Relaxed structures from a DFT study of N on Si's site next to Se on Si's site in Si (Fd-3m)

They can include metastable forms, forms that only their symmetry keeps from distorting, and reference structures, such as a clean host or a free molecule. Many lattices were held, and may come from another functional. Learned potentials proposed many of the starting structures, and made any amorphous part.

A supercell with the defect (1 N, 1 Se and 62 Si atoms, charge +1), relaxed in HSE06:
64
Lattice="10.8884 0 0 0 0 10.8885 0 -10.8885 0" pbc="T T T"
Si 3.527 -1.918 0.315
Si 0.682 -10.209 0.676
Si 3.429 -7.521 0.664
Si 8.907 -7.426 0.727
Si 6.124 -4.762 0.676
Si 0.695 -4.749 0.673
Si 8.812 -2.015 0.664
Se 6.197 -10.137 0.761
Si 4.765 -3.299 1.896
Si 2.145 -0.68 1.896
Si 2.061 -6.133 2.02
Si 10.2 -3.383 2.02
Si 4.79 -8.753 2.149
Si 10.253 -8.829 2.053
Si 7.504 -6.079 2.053
Si 7.58 -0.655 2.15
Si 3.417 -4.723 3.333
Si 0.721 -2.027 3.333
Si 3.421 -10.239 3.377
Si 0.711 -7.472 3.417
Si 8.86 -4.733 3.417
Si 6.094 -2.023 3.377
Si 8.906 -10.148 3.465
Si 6.185 -7.427 3.465
Si 2.023 -3.422 4.71
Si 2.061 -8.864 4.755
Si 7.505 -8.828 4.815
Si 4.748 -6.103 4.78
Si 10.209 -6.124 4.762
Si 7.469 -3.384 4.755
Si 4.754 -0.69 4.774
Si 10.23 -0.696 4.78
Si 0.692 -10.216 6.141
Si 6.121 -10.212 6.13
Si 0.672 -4.772 6.115
Si 6.116 -4.752 6.141
Si 3.363 -2.081 6.087
Si 3.414 -7.555 6.167
Si 8.865 -7.468 6.163
Si 8.778 -2.03 6.167
Si 10.207 -8.86 7.508
Si 2.024 -6.171 7.465
Si 7.473 -6.126 7.508
Si 4.707 -3.415 7.477
Si 10.162 -3.421 7.465
Si 2.029 -0.737 7.478
Si 4.752 -8.981 7.582
Si 7.352 -0.693 7.582
Si 3.367 -4.809 8.821
Si 0.635 -2.077 8.821
Si 8.815 -10.234 8.866
Si 0.731 -7.552 8.865
Si 6.098 -7.517 8.866
Si 8.781 -4.714 8.865
Si 3.519 -10.578 8.963
Si 5.754 -1.925 8.963
N 4.39 -1.054 9.816
Si 2.15 -8.986 10.205
Si 7.582 -8.751 10.224
Si 4.76 -6.122 10.202
Si 10.232 -6.1 10.189
Si 2.034 -3.41 10.159
Si 7.347 -3.294 10.205
Si 10.21 -0.684 10.202

A supercell with the defect (1 N, 1 Se and 62 Si atoms, charge +1), relaxed in PBEsol:
64
Lattice="10.8884 0 0 0 0 10.8885 0 -10.8885 0" pbc="T T T"
Si 3.529 -1.916 0.317
Si 0.683 -10.207 0.673
Se 6.171 -10.163 0.738
Si 3.433 -7.522 0.669
Si 8.907 -7.426 0.729
Si 0.693 -4.752 0.676
Si 6.127 -4.761 0.673
Si 8.81 -2.012 0.669
Si 4.765 -3.295 1.892
Si 2.149 -0.68 1.892
Si 2.063 -6.134 2.021
Si 10.199 -3.382 2.02
Si 10.256 -8.829 2.053
Si 7.505 -6.077 2.053
Si 4.793 -8.754 2.154
Si 7.579 -0.652 2.155
Si 3.42 -4.72 3.328
Si 0.724 -2.024 3.328
Si 3.421 -10.24 3.377
Si 0.713 -7.471 3.418
Si 8.862 -4.731 3.418
Si 6.092 -2.023 3.377
Si 8.908 -10.142 3.467
Si 6.191 -7.425 3.467
Si 2.022 -3.422 4.706
Si 2.061 -8.864 4.755
Si 7.506 -8.826 4.822
Si 4.745 -6.103 4.777
Si 10.208 -6.124 4.762
Si 7.468 -3.383 4.755
Si 4.752 -0.692 4.777
Si 10.229 -0.699 4.777
Si 0.69 -10.215 6.14
Si 6.121 -10.212 6.131
Si 0.675 -4.77 6.114
Si 6.117 -4.755 6.14
Si 3.362 -2.082 6.09
Si 3.415 -7.556 6.167
Si 8.868 -7.465 6.169
Si 8.777 -2.029 6.168
Si 10.208 -8.86 7.512
Si 2.023 -6.171 7.463
Si 7.473 -6.125 7.513
Si 4.707 -3.418 7.479
Si 10.162 -3.422 7.463
Si 2.026 -0.737 7.479
Si 4.746 -8.981 7.583
Si 7.352 -0.698 7.584
Si 3.366 -4.811 8.823
Si 0.633 -2.078 8.823
Si 8.813 -10.235 8.866
Si 0.734 -7.552 8.867
Si 6.096 -7.519 8.866
Si 8.78 -4.71 8.867
Si 3.517 -10.573 8.96
Si 5.759 -1.927 8.961
N 4.391 -1.052 9.81
Si 2.157 -8.984 10.202
Si 7.579 -8.753 10.225
Si 4.761 -6.123 10.203
Si 10.232 -6.101 10.185
Si 2.033 -3.411 10.163
Si 7.348 -3.286 10.202
Si 10.209 -0.683 10.203

A supercell with the defect (1 N, 1 Se and 62 Si atoms, charge +1), relaxed in RPBE:
64
Lattice="10.8884 0 0 0 0 10.8885 0 -10.8885 0" pbc="T T T"
Si 3.524 -1.921 0.325
Si 0.683 -10.208 0.674
Se 6.174 -10.159 0.741
Si 3.429 -7.52 0.667
Si 8.907 -7.426 0.727
Si 0.693 -4.752 0.675
Si 6.126 -4.761 0.674
Si 8.813 -2.015 0.667
Si 4.764 -3.299 1.897
Si 2.146 -0.681 1.898
Si 2.061 -6.133 2.021
Si 10.2 -3.383 2.02
Si 10.255 -8.829 2.053
Si 7.504 -6.078 2.053
Si 4.786 -8.752 2.154
Si 7.582 -0.658 2.155
Si 3.419 -4.722 3.331
Si 0.722 -2.025 3.331
Si 3.419 -10.239 3.378
Si 0.712 -7.471 3.418
Si 8.861 -4.732 3.418
Si 6.093 -2.025 3.379
Si 8.907 -10.145 3.466
Si 6.187 -7.426 3.465
Si 2.022 -3.422 4.709
Si 2.06 -8.864 4.755
Si 7.505 -8.828 4.819
Si 4.746 -6.103 4.778
Si 10.209 -6.124 4.763
Si 7.469 -3.384 4.756
Si 4.754 -0.69 4.777
Si 10.23 -0.698 4.778
Si 0.69 -10.215 6.139
Si 6.121 -10.212 6.132
Si 0.674 -4.77 6.116
Si 6.118 -4.754 6.139
Si 3.363 -2.08 6.088
Si 3.416 -7.553 6.166
Si 8.867 -7.466 6.166
Si 8.78 -2.029 6.166
Si 10.208 -8.86 7.51
Si 2.023 -6.171 7.465
Si 7.473 -6.125 7.511
Si 4.708 -3.419 7.476
Si 10.162 -3.421 7.465
Si 2.025 -0.736 7.477
Si 4.748 -8.977 7.581
Si 7.355 -0.697 7.582
Si 3.368 -4.809 8.822
Si 0.635 -2.076 8.822
Si 8.816 -10.235 8.864
Si 0.732 -7.551 8.867
Si 6.097 -7.517 8.865
Si 8.782 -4.712 8.867
Si 3.513 -10.565 8.956
Si 5.767 -1.931 8.957
N 4.395 -1.049 9.815
Si 2.152 -8.982 10.202
Si 7.581 -8.752 10.221
Si 4.761 -6.123 10.204
Si 10.231 -6.101 10.186
Si 2.032 -3.412 10.163
Si 7.351 -3.292 10.202
Si 10.21 -0.683 10.204

A supercell with the defect (1 N, 1 Se and 62 Si atoms, charge +1), relaxed in r2SCAN:
64
Lattice="10.8884 0 0 0 0 10.8885 0 -10.8885 0" pbc="T T T"
Si 3.518 -1.926 0.315
Si 0.684 -10.21 0.679
Se 6.186 -10.147 0.743
Si 3.424 -7.515 0.658
Si 8.906 -7.427 0.737
Si 0.694 -4.75 0.675
Si 6.123 -4.76 0.679
Si 8.817 -2.02 0.658
Si 4.76 -3.3 1.905
Si 2.144 -0.685 1.905
Si 2.062 -6.13 2.026
Si 10.202 -3.382 2.026
Si 10.255 -8.831 2.057
Si 4.785 -8.748 2.141
Si 7.502 -6.078 2.058
Si 7.585 -0.659 2.14
Si 3.418 -4.719 3.337
Si 0.725 -2.026 3.337
Si 3.424 -10.231 3.374
Si 0.714 -7.47 3.418
Si 8.863 -4.73 3.418
Si 6.102 -2.02 3.374
Si 8.906 -10.152 3.462
Si 6.181 -7.427 3.462
Si 2.023 -3.421 4.716
Si 2.062 -8.863 4.758
Si 7.502 -8.831 4.811
Si 4.749 -6.105 4.783
Si 10.209 -6.124 4.764
Si 7.47 -3.382 4.758
Si 4.759 -0.685 4.768
Si 10.228 -0.696 4.783
Si 0.694 -10.213 6.138
Si 6.123 -10.21 6.129
Si 0.674 -4.771 6.118
Si 6.12 -4.75 6.138
Si 3.371 -2.073 6.083
Si 3.418 -7.552 6.17
Si 8.863 -7.47 6.158
Si 8.781 -2.026 6.17
Si 10.202 -8.863 7.506
Si 2.023 -6.172 7.468
Si 7.47 -6.13 7.506
Si 4.711 -3.415 7.473
Si 10.16 -3.421 7.468
Si 2.029 -0.734 7.473
Si 4.76 -8.984 7.588
Si 7.349 -0.685 7.588
Si 3.371 -4.805 8.816
Si 0.639 -2.073 8.816
Si 8.818 -10.231 8.868
Si 0.726 -7.552 8.863
Si 6.102 -7.515 8.868
Si 8.781 -4.719 8.863
Si 3.518 -10.574 8.962
Si 5.758 -1.926 8.962
N 4.37 -1.074 9.815
Si 2.144 -8.984 10.204
Si 7.584 -8.748 10.23
Si 4.759 -6.121 10.203
Si 10.227 -6.105 10.193
Si 2.029 -3.415 10.155
Si 7.348 -3.3 10.204
Si 10.212 -0.685 10.203
